Relaxed structures from a DFT study of interstitial Cu at the perfect screw dislocation in Si (Fd-3m)

They can include metastable forms and reference structures, such as a clean host or a free molecule. Learned potentials proposed many of the starting structures, and made any amorphous part.

The defect in the dipole's cell (CuSi576, net moment 1 μB), relaxed in r2SCAN:
577
Lattice="20.3435 -18.8596 1.9249 19.8426 18.8596 -1.9245 0 0 15.3992" pbc="T T T"
Si 28.89 9.813 -0.961
Si 13.283 8.966 -0.69
Si 26.656 9.072 -0.739
Si 13.278 6.61 -0.625
Si 15.503 9.772 -0.552
Si 24.411 13.009 -0.577
Si 17.762 5.877 -0.46
Si 24.435 5.931 -0.535
Si 19.979 6.685 -0.451
Si 19.972 9.041 -0.494
Si 22.193 9.846 -0.537
Si 15.503 12.13 -0.52
Si 22.188 12.205 -0.486
Si 17.721 12.934 -0.445
Si 17.79 3.523 -0.319
Si 17.7 15.289 -0.314
Si 19.911 16.105 -0.292
Si 15.735 0.364 -0.026
Si 39.06 0.387 0.009
Si 19.849 18.457 -0.045
Si 13.57 -0.453 0.051
Si 26.68 -0.382 0.06
Si 5.596 0.441 0.081
Si 24.647 -3.508 0.407
Si 13.504 -2.812 0.361
Si 28.803 0.499 0.428
Si 5.485 2.786 0.359
Si 34.522 3.478 0.384
Si 32.299 2.668 0.51
Si 11.319 -3.702 0.644
Si 26.87 -2.707 0.561
Si 7.717 3.508 0.609
Si 11.306 -6.022 0.717
Si 7.71 5.883 0.705
Si 29.144 -6.669 0.845
Si 30.009 6.659 0.837
Si 29.144 -9.034 0.921
Si 30.017 9.021 0.915
Si 9.054 -6.687 1.041
Si 9.925 9.016 0.973
Si 27.764 5.966 1.145
Si 9.925 6.652 1.052
Si 31.36 -5.9 1.183
Si 27.737 3.633 1.199
Si 12.16 9.761 1.191
Si 25.544 9.85 1.232
Si 31.353 -3.522 1.275
Si 14.409 5.844 1.346
Si 25.544 12.214 1.297
Si 6.763 -2.665 1.377
Si 12.204 2.677 1.352
Si 16.631 6.645 1.44
Si 23.32 6.709 1.402
Si 16.625 9.002 1.389
Si 23.316 9.066 1.37
Si 18.845 9.807 1.431
Si 14.38 12.913 1.392
Si 4.544 -3.487 1.498
Si 33.583 -2.799 1.528
Si 25.549 2.784 1.529
Si 14.425 3.486 1.494
Si 21.101 5.905 1.481
Si 18.838 12.162 1.474
Si 21.055 12.969 1.463
Si 10.286 -0.55 1.604
Si 18.913 2.735 1.64
Si 21.123 3.549 1.616
Si 21.028 15.323 1.604
Si 33.482 -0.456 1.826
Si 23.331 -0.386 1.932
Si 2.196 0.416 1.906
Si 12.406 0.353 1.885
Si 18.99 0.385 1.907
Si 25.493 0.432 1.877
Si 35.705 0.362 1.913
Si 16.783 -0.432 1.956
Si 6.676 -0.34 2.028
Si 19.155 -16.121 2.179
Si 21.367 -15.306 2.201
Si 21.278 -3.542 2.214
Si 16.832 -2.785 2.188
Si 21.346 -12.951 2.332
Si 19.087 -6.701 2.34
Si 14.619 -3.591 2.291
Si 23.489 -2.727 2.264
Si 35.652 2.706 2.26
Si 4.359 3.574 2.285
Si 16.88 -12.219 2.371
Si 23.565 -12.148 2.409
Si 16.874 -9.861 2.422
Si 23.565 -9.791 2.442
Si 19.096 -9.057 2.381
Si 14.63 -5.946 2.419
Si 21.306 -5.896 2.352
Si 14.656 -13.021 2.461
Si 25.79 -6.63 2.52
Si 10.155 -2.774 2.511
Si 12.41 -9.095 2.619
Si 25.785 -8.985 2.581
Si 12.415 -6.746 2.628
Si 28.039 -3.498 2.597
Si 31.148 3.483 2.551
Si 28.027 -5.865 2.711
Si 8.813 2.867 2.656
Si 31.147 5.847 2.69
Si 8.71 0.561 2.932
Si 28.771 0.553 2.926
Si 28.892 9.825 2.893
Si 7.934 -5.868 3.032
Si 11.058 5.849 3.045
Si 32.509 -6.747 3.107
Si 28.898 2.867 3.067
Si 26.662 6.701 3.132
Si 26.664 9.063 3.129
Si 7.946 -3.498 3.153
Si 30.247 -2.769 3.224
Si 11.061 3.482 3.184
Si 13.283 6.632 3.23
Si 13.278 8.994 3.164
Si 24.436 5.93 3.323
Si 15.504 9.78 3.298
Si 22.191 9.839 3.31
Si 15.498 12.137 3.329
Si 24.408 12.999 3.261
Si 34.711 -3.59 3.447
Si 17.756 5.869 3.387
Si 19.975 6.677 3.396
Si 19.97 9.034 3.353
Si 22.186 12.196 3.361
Si 17.716 12.94 3.406
Si 3.394 -2.718 3.481
Si 15.564 2.698 3.476
Si 17.78 3.512 3.527
Si 24.445 3.576 3.453
Si 17.693 15.296 3.539
Si 36.924 -2.785 3.551
Si 22.237 2.767 3.563
Si 19.904 16.108 3.562
Si 3.24 -0.378 3.821
Si 36.877 -0.432 3.786
Si 26.741 -0.345 3.767
Si 15.61 0.356 3.833
Si 22.281 0.418 3.839
Si 39.082 0.386 3.835
Si 19.832 18.458 3.83
Si 13.383 -0.46 3.933
Si 20.095 -0.404 3.864
Si 5.406 0.436 3.899
Si 32.494 0.36 3.866
Si 22.493 -16.094 4.1
Si 18.028 -15.344 4.136
Si 17.95 -3.571 4.129
Si 20.161 -2.756 4.109
Si 13.491 -2.805 4.21
Si 30.387 -0.562 4.17
Si 5.471 2.795 4.21
Si 34.517 3.489 4.247
Si 18.005 -12.988 4.275
Si 24.686 -12.932 4.336
Si 20.226 -12.18 4.267
Si 20.219 -9.823 4.308
Si 15.753 -6.728 4.332
Si 22.436 -6.661 4.302
Si 17.971 -5.925 4.258
Si 24.635 -3.493 4.251
Si 13.535 -12.242 4.431
Si 15.755 -9.084 4.363
Si 22.441 -9.019 4.352
Si 24.658 -5.854 4.401
Si 26.853 -2.673 4.377
Si 32.295 2.685 4.386
Si 26.909 -12.152 4.508
Si 13.536 -9.889 4.498
Si 26.91 -9.797 4.522
Si 11.259 -3.528 4.458
Si 7.657 3.683 4.495
Si 11.265 -5.903 4.553
Si 7.669 6.002 4.571
Si 29.148 -6.689 4.698
Si 30.016 6.655 4.682
Si 29.139 -9.047 4.769
Si 9.929 9.023 4.825
Si 30.018 9.017 4.76
Si 9.05 -6.671 4.898
Si 9.921 6.665 4.897
Si 31.4 -6.025 5.019
Si 27.795 5.899 5.023
Si 31.412 -3.706 5.088
Si 27.794 3.532 5.102
Si 12.16 9.769 5.066
Si 25.532 9.867 5.076
Si 25.532 12.223 5.147
Si 6.772 -2.696 5.197
Si 12.214 2.648 5.229
Si 14.408 5.831 5.194
Si 16.626 8.999 5.237
Si 23.312 9.068 5.22
Si 4.551 -3.503 5.336
Si 14.433 3.469 5.348
Si 21.095 5.908 5.331
Si 16.631 6.64 5.29
Si 23.313 6.711 5.252
Si 18.848 9.806 5.278
Si 18.843 12.163 5.319
Si 14.383 12.911 5.252
Si 21.062 12.972 5.31
Si 33.596 -2.813 5.378
Si 25.57 2.789 5.38
Si 21.039 15.329 5.448
Si 8.691 0.531 5.453
Si 18.905 2.736 5.487
Si 21.114 3.553 5.465
Si 33.663 -0.455 5.696
Si 6.571 -0.372 5.732
Si 18.971 0.385 5.74
Si 25.648 0.446 5.69
Si 16.781 -0.434 5.764
Si 23.436 -0.375 5.775
Si 2.196 0.415 5.806
Si 35.828 0.36 5.769
Si 12.303 0.323 5.879
Si 19.163 -16.124 6.023
Si 21.375 -15.314 6.046
Si 16.826 -2.785 6.03
Si 14.615 -3.594 6.136
Si 21.285 -3.532 6.068
Si 23.5 -2.718 6.12
Si 35.673 2.701 6.102
Si 4.356 3.573 6.14
Si 21.352 -12.958 6.18
Si 16.881 -12.212 6.223
Si 19.097 -9.051 6.234
Si 19.091 -6.695 6.193
Si 21.31 -5.888 6.204
Si 14.659 -13.014 6.32
Si 23.571 -12.156 6.258
Si 16.876 -9.855 6.275
Si 23.564 -9.8 6.291
Si 14.631 -5.949 6.261
Si 12.406 -9.088 6.442
Si 25.791 -9.019 6.424
Si 12.408 -6.731 6.431
Si 25.784 -6.657 6.362
Si 28.005 -3.508 6.413
Si 8.821 2.753 6.362
Si 31.124 3.485 6.424
Si 10.164 -2.884 6.504
Si 31.135 5.854 6.547
Si 28.009 -5.873 6.551
Si 30.379 -0.591 6.667
Si 28.89 9.817 6.739
Si 10.268 -0.578 6.781
Si 7.918 -5.864 6.89
Si 30.255 -2.897 6.931
Si 11.041 5.844 6.888
Si 26.646 6.735 6.949
Si 32.507 -6.739 7
Si 7.916 -3.498 7.031
Si 28.907 2.775 7.039
Si 11.029 3.477 7.007
Si 13.284 8.963 7.01
Si 26.654 9.081 6.96
Si 13.279 6.608 7.075
Si 15.504 9.771 7.147
Si 24.412 13.009 7.119
Si 17.762 5.877 7.24
Si 24.434 5.934 7.167
Si 19.98 6.685 7.249
Si 19.972 9.041 7.205
Si 22.194 9.847 7.161
Si 15.505 12.128 7.179
Si 22.188 12.204 7.213
Si 34.709 -3.595 7.302
Si 3.414 -2.719 7.322
Si 15.58 2.706 7.336
Si 24.445 3.58 7.297
Si 17.722 12.932 7.254
Si 36.919 -2.786 7.411
Si 22.236 2.769 7.406
Si 17.79 3.523 7.382
Si 17.702 15.287 7.385
Si 19.912 16.105 7.407
Si 32.401 0.319 7.575
Si 3.371 -0.376 7.679
Si 20.083 -0.402 7.699
Si 26.645 -0.377 7.723
Si 36.873 -0.437 7.682
Si 15.736 0.365 7.676
Si 22.289 0.418 7.656
Si 39.061 0.386 7.709
Si 19.849 18.456 7.655
Si 13.572 -0.452 7.752
Si 5.595 0.441 7.78
Si 28.76 0.548 7.899
Si 22.487 -16.091 7.961
Si 18.04 -15.339 7.981
Si 17.944 -3.564 7.977
Si 20.156 -2.753 7.957
Si 18.012 -12.985 8.121
Si 20.23 -12.179 8.112
Si 17.966 -5.92 8.108
Si 24.638 -3.508 8.1
Si 13.505 -2.811 8.061
Si 5.485 2.785 8.058
Si 34.524 3.471 8.084
Si 24.688 -12.931 8.196
Si 20.222 -9.824 8.156
Si 15.751 -9.081 8.214
Si 22.442 -9.021 8.2
Si 15.746 -6.724 8.184
Si 22.435 -6.665 8.151
Si 24.658 -5.866 8.245
Si 26.858 -2.702 8.242
Si 32.306 2.648 8.202
Si 13.525 -12.228 8.283
Si 13.523 -9.864 8.346
Si 11.32 -3.701 8.344
Si 7.717 3.508 8.309
Si 26.904 -12.132 8.406
Si 26.907 -9.782 8.399
Si 11.307 -6.02 8.417
Si 7.71 5.882 8.405
Si 29.143 -6.675 8.542
Si 30.016 6.674 8.538
Si 29.143 -9.039 8.62
Si 30.022 9.033 8.616
Si 9.055 -6.684 8.74
Si 9.925 9.015 8.673
Si 9.925 6.651 8.752
Si 31.364 -5.923 8.879
Si 27.748 3.698 8.917
Si 27.763 6.015 8.856
Si 12.161 9.757 8.892
Si 25.543 9.856 8.932
Si 31.361 -3.555 8.959
Si 14.409 5.845 9.047
Si 25.544 12.219 8.997
Si 6.763 -2.665 9.076
Si 12.204 2.678 9.052
Si 16.631 6.646 9.14
Si 23.319 6.714 9.103
Si 16.625 9.002 9.089
Si 23.316 9.07 9.07
Si 18.846 9.807 9.13
Si 14.382 12.909 9.092
Si 4.544 -3.487 9.197
Si 33.584 -2.81 9.229
Si 25.567 2.811 9.228
Si 14.424 3.487 9.194
Si 21.102 5.907 9.182
Si 18.838 12.162 9.174
Si 21.056 12.969 9.162
Si 10.286 -0.549 9.303
Si 18.915 2.737 9.341
Si 21.126 3.551 9.318
Si 21.028 15.322 9.303
Si 33.483 -0.466 9.516
Si 23.356 -0.374 9.638
Si 2.196 0.416 9.606
Si 12.405 0.354 9.585
Si 18.99 0.387 9.615
Si 35.705 0.356 9.612
Si 25.523 0.46 9.574
Si 16.783 -0.43 9.661
Si 6.675 -0.34 9.727
Si 19.156 -16.122 9.878
Si 21.367 -15.306 9.901
Si 21.283 -3.537 9.915
Si 16.833 -2.783 9.889
Si 21.346 -12.951 10.032
Si 19.09 -6.699 10.04
Si 14.621 -3.588 9.992
Si 23.495 -2.72 9.964
Si 35.655 2.701 9.959
Si 4.36 3.575 9.985
Si 16.881 -12.219 10.07
Si 23.564 -12.149 10.108
Si 16.875 -9.861 10.122
Si 23.564 -9.792 10.141
Si 19.097 -9.056 10.081
Si 14.632 -5.943 10.12
Si 21.309 -5.892 10.052
Si 14.658 -13.024 10.159
Si 25.786 -6.633 10.216
Si 10.155 -2.773 10.211
Si 31.165 3.488 10.243
Si 12.414 -9.088 10.319
Si 25.783 -8.987 10.28
Si 12.417 -6.74 10.328
Si 28.022 -3.503 10.282
Si 28.022 -5.871 10.406
Si 28.825 0.575 10.417
Si 8.812 2.867 10.356
Si 31.155 5.852 10.388
Si 8.71 0.561 10.631
Si 28.893 9.83 10.595
Si 7.934 -5.866 10.732
Si 28.916 2.881 10.75
Si 11.058 5.849 10.745
Si 32.511 -6.753 10.808
Si 26.657 6.726 10.841
Si 26.661 9.081 10.835
Si 7.946 -3.497 10.853
Si 30.238 -2.812 10.889
Si 11.06 3.482 10.884
Si 13.283 6.634 10.932
Si 13.277 8.996 10.867
Si 24.436 5.94 11.024
Si 15.504 9.78 10.999
Si 22.19 9.841 11.01
Si 15.498 12.136 11.03
Si 24.408 13 10.962
Si 34.714 -3.596 11.146
Si 17.755 5.87 11.088
Si 19.974 6.679 11.096
Si 19.969 9.035 11.053
Si 22.186 12.198 11.061
Si 17.717 12.94 11.106
Si 36.925 -2.787 11.25
Si 3.395 -2.719 11.18
Si 15.563 2.698 11.176
Si 17.779 3.514 11.227
Si 24.454 3.587 11.154
Si 17.693 15.296 11.239
Si 22.246 2.771 11.264
Si 19.904 16.108 11.262
Si 3.241 -0.378 11.52
Si 36.875 -0.434 11.486
Si 26.826 -0.329 11.451
Si 15.606 0.357 11.534
Si 22.304 0.422 11.546
Si 39.081 0.385 11.536
Si 19.832 18.458 11.53
Si 13.381 -0.459 11.633
Si 20.111 -0.4 11.568
Si 5.406 0.436 11.599
Si 32.513 0.359 11.564
Si 30.4 -0.58 11.687
Si 22.493 -16.094 11.8
Si 18.03 -15.345 11.835
Si 17.954 -3.568 11.829
Si 20.167 -2.752 11.81
Si 24.644 -3.483 11.95
Si 13.491 -2.803 11.91
Si 5.471 2.795 11.91
Si 34.522 3.487 11.944
Si 18.006 -12.988 11.974
Si 24.686 -12.931 12.036
Si 20.227 -12.179 11.966
Si 20.221 -9.821 12.008
Si 15.756 -6.725 12.032
Si 22.441 -6.656 12.002
Si 17.975 -5.923 11.958
Si 13.541 -12.24 12.13
Si 15.758 -9.082 12.063
Si 22.444 -9.016 12.052
Si 24.665 -5.848 12.099
Si 26.867 -2.664 12.077
Si 32.299 2.682 12.081
Si 26.91 -12.151 12.208
Si 13.54 -9.887 12.198
Si 26.91 -9.796 12.221
Si 11.259 -3.525 12.158
Si 7.657 3.684 12.195
Si 11.266 -5.9 12.253
Si 7.669 6.004 12.27
Si 29.147 -6.686 12.396
Si 30.023 6.655 12.381
Si 29.14 -9.045 12.468
Si 9.929 9.026 12.524
Si 30.02 9.018 12.459
Si 9.05 -6.666 12.599
Si 9.921 6.667 12.597
Si 31.399 -6.021 12.715
Si 27.802 5.906 12.716
Si 31.414 -3.699 12.777
Si 27.807 3.528 12.794
Si 12.157 9.778 12.767
Si 25.53 9.872 12.783
Si 6.772 -2.696 12.897
Si 12.213 2.648 12.929
Si 14.408 5.832 12.895
Si 16.626 9 12.938
Si 23.311 9.07 12.921
Si 25.53 12.226 12.851
Si 4.551 -3.503 13.036
Si 14.432 3.469 13.048
Si 21.095 5.91 13.03
Si 16.63 6.641 12.99
Si 23.311 6.714 12.953
Si 18.848 9.807 12.979
Si 18.842 12.164 13.02
Si 14.382 12.913 12.952
Si 21.062 12.973 13.01
Si 33.599 -2.815 13.075
Cu 28.909 0.649 13.102
Si 25.58 2.8 13.08
Si 21.038 15.329 13.149
Si 8.69 0.531 13.153
Si 18.906 2.737 13.185
Si 21.116 3.555 13.162
Si 33.66 -0.461 13.4
Si 6.571 -0.372 13.432
Si 18.972 0.386 13.436
Si 25.722 0.461 13.405
Si 16.782 -0.434 13.461
Si 23.485 -0.372 13.472
Si 2.196 0.415 13.505
Si 35.825 0.36 13.468
Si 12.301 0.323 13.579
Si 19.163 -16.125 13.723
Si 21.375 -15.314 13.747
Si 16.826 -2.784 13.729
Si 14.616 -3.594 13.835
Si 21.294 -3.527 13.768
Si 23.514 -2.714 13.823
Si 35.672 2.701 13.803
Si 4.356 3.574 13.84
Si 21.352 -12.958 13.88
Si 16.882 -12.212 13.923
Si 19.099 -9.05 13.933
Si 19.095 -6.693 13.893
Si 21.315 -5.885 13.904
Si 14.66 -13.015 14.02
Si 23.572 -12.154 13.958
Si 16.877 -9.855 13.974
Si 23.565 -9.798 13.991
Si 14.632 -5.948 13.96
Si 12.407 -9.088 14.141
Si 25.793 -9.016 14.124
Si 12.408 -6.731 14.13
Si 25.787 -6.653 14.062
Si 28.003 -3.502 14.115
Si 8.821 2.754 14.062
Si 31.123 3.469 14.11
Si 10.164 -2.883 14.204
Si 31.132 5.841 14.247
Si 28.012 -5.869 14.25
Si 10.267 -0.578 14.482
Si 30.38 -0.58 14.503
Si 7.917 -5.863 14.591
Si 30.254 -2.893 14.615
Si 11.041 5.845 14.587
Si 26.651 6.722 14.648
Si 32.503 -6.725 14.704
Si 7.916 -3.497 14.731
Si 28.931 2.669 14.707
Si 11.029 3.477 14.706
Si 34.709 -3.593 15.003
Si 3.414 -2.72 15.023
Si 15.58 2.705 15.034
Si 24.443 3.577 14.998
Si 36.919 -2.783 15.11
Si 22.234 2.768 15.102
Si 22.298 0.416 15.344
Si 32.42 0.35 15.28
Si 3.371 -0.376 15.379
Si 20.088 -0.403 15.388
Si 36.871 -0.434 15.382
Si 22.487 -16.091 15.661
Si 18.039 -15.339 15.681
Si 17.944 -3.565 15.675
Si 20.157 -2.753 15.654
Si 18.012 -12.985 15.822
Si 20.23 -12.18 15.812
Si 17.965 -5.921 15.807
Si 24.689 -12.93 15.895
Si 20.222 -9.824 15.856
Si 15.749 -9.084 15.914
Si 22.443 -9.02 15.9
Si 15.745 -6.726 15.883
Si 22.437 -6.664 15.852
Si 24.661 -5.866 15.948
Si 13.522 -12.235 15.982
Si 13.521 -9.869 16.045
Si 26.904 -12.13 16.106
Si 26.908 -9.779 16.099
